Relaxed crystal structures

CuCdScO3 (R3m), relaxed in r2SCAN+rVV10:
{"group": "R3m", "cell": {"a": 3.278, "c": 25.172}, "sites": [["Cu", "3a", 0, 0, 0], ["O", "3a", 0, 0, 0.0727], ["Sc", "3a", 0, 0, 0.7754], ["O", "3a", 0, 0, 0.4865], ["Cd", "3a", 0, 0, 0.2215], ["O", "3a", 0, 0, 0.9286]]}

CuCdAl3Sb2Te3 (Imm2), relaxed in r2SCAN+rVV10:
{"group": "Imm2", "cell": {"a": 4.368, "b": 4.33, "c": 31.139}, "sites": [["Cu", "2a", 0, 0, 0], ["Te", "2b", 0, 0.5, 0.0439], ["Cd", "2a", 0, 0, 0.5962], ["Te", "2b", 0, 0.5, 0.6586], ["Al", "2a", 0, 0, 0.2086], ["Sb", "2b", 0, 0.5, 0.2574], ["Al", "2a", 0, 0, 0.8073], ["Sb", "2b", 0, 0.5, 0.8565], ["Al", "2a", 0, 0, 0.4059], ["Te", "2b", 0, 0.5, 0.4553]]}

Cu2CdO4 (P2/c), relaxed in r2SCAN+rVV10:
{"group": "P2/c", "cell": {"a": 5.865, "b": 5.351, "c": 6.005, "beta": 116.73}, "sites": [["Cd", "2f", 0.5, 0.8179, 0.25], ["Cu", "2e", 0, 0.1367, 0.25], ["Cu", "2e", 0, 0.6348, 0.25], ["O", "4g", 0.2274, 0.1115, 0.9129], ["O", "4g", 0.2205, 0.6163, 0.9102]]}

CuCdPt2O6 (Cmmm), relaxed in r2SCAN+rVV10:
{"group": "Cmmm", "cell": {"a": 7.116, "b": 10.13, "c": 3.141}, "sites": [["Cu", "2a", 0, 0, 0], ["Cd", "2b", 0.5, 0, 0], ["Pt", "4f", 0.25, 0.25, 0.5], ["O", "8p", 0.1985, 0.1289, 0], ["O", "4j", 0, 0.3394, 0.5]]}

CuCdPtO4 (P2/m), relaxed in r2SCAN+rVV10:
{"group": "P2/m", "cell": {"a": 5.342, "b": 3.021, "c": 6.527, "beta": 128.89}, "sites": [["Pt", "1a", 0, 0, 0], ["Cu", "1e", 0.5, 0.5, 0], ["Cd", "1c", 0, 0, 0.5], ["O", "2n", 0.0597, 0.5, 0.2374], ["O", "2m", 0.4752, 0, 0.1794]]}

CuMgPtO4 (P2/m), relaxed in r2SCAN+rVV10:
{"group": "P2/m", "cell": {"a": 5.125, "b": 2.996, "c": 5.97, "beta": 127.39}, "sites": [["Pt", "1a", 0, 0, 0], ["Cu", "1e", 0.5, 0.5, 0], ["Mg", "1c", 0, 0, 0.5], ["O", "2n", 0.0539, 0.5, 0.2597], ["O", "2m", 0.4946, 0, 0.2098]]}

CuCdMnPtO6 (Pmma), relaxed in r2SCAN+rVV10:
{"group": "Pmma", "cell": {"a": 7.045, "b": 3.02, "c": 10.067}, "sites": [["Pt", "2a", 0, 0, 0], ["Mn", "2c", 0, 0, 0.5], ["Cu", "2f", 0.25, 0.5, 0.2564], ["Cd", "2f", 0.25, 0.5, 0.7403], ["O", "4j", 0.0525, 0.5, 0.1259], ["O", "4j", 0.0509, 0.5, 0.3842], ["O", "2e", 0.25, 0, 0.5684], ["O", "2e", 0.25, 0, 0.9079]]}

CuCdMnPtO6 (Pmmm), relaxed in r2SCAN+rVV10:
{"group": "Pmmm", "cell": {"a": 7.048, "b": 3.018, "c": 20.144}, "sites": [["Cu", "1e", 0, 0.5, 0], ["Cd", "1f", 0.5, 0.5, 0], ["Pt", "4w", 0.2498, 0, 0.1287], ["O", "4x", 0.1976, 0.5, 0.0653], ["O", "2s", 0.5, 0, 0.0833], ["O", "2q", 0, 0, 0.1746], ["O", "4x", 0.3021, 0.5, 0.1917], ["Cu", "2t", 0.5, 0.5, 0.2568], ["Cd", "2r", 0, 0.5, 0.2585], ["O", "4x", 0.3016, 0.5, 0.3207], ["O", "2q", 0, 0, 0.3442], ["Mn", "4w", 0.2502, 0, 0.3786], ["O", "2s", 0.5, 0, 0.4138], ["O", "4x", 0.1989, 0.5, 0.4361], ["Cu", "1g", 0, 0.5, 0.5], ["Cd", "1h", 0.5, 0.5, 0.5]]}

CuCdPtTiO6 (P2221), relaxed in r2SCAN+rVV10:
{"group": "P222_1", "cell": {"a": 3.086, "b": 10.084, "c": 7.144}, "sites": [["Pt", "2a", -0.0004, 0, 0], ["Ti", "2b", 0.0407, 0.5, 0], ["Cu", "2d", 0.5, 0.2495, 0.25], ["Cd", "2d", 0.5, 0.7449, 0.25], ["O", "4e", 0.4995, 0.1232, 0.0504], ["O", "4e", 0.5015, 0.3819, 0.061], ["O", "2c", 0, 0.5763, 0.25], ["O", "2c", 0, 0.9099, 0.25]]}

Cu2CdPtO4 (C2/m), relaxed in r2SCAN+rVV10:
{"group": "C2/m", "cell": {"a": 11.542, "b": 3.171, "c": 5.881, "beta": 100.46}, "sites": [["Pt", "2a", 0, 0, 0], ["Cd", "2d", 0, 0.5, 0.5], ["Cu", "4i", 0.75, 0, 0.1842], ["O", "4i", 0.5903, 0, 0.1652], ["O", "4i", 0.091, 0, 0.7371]]}
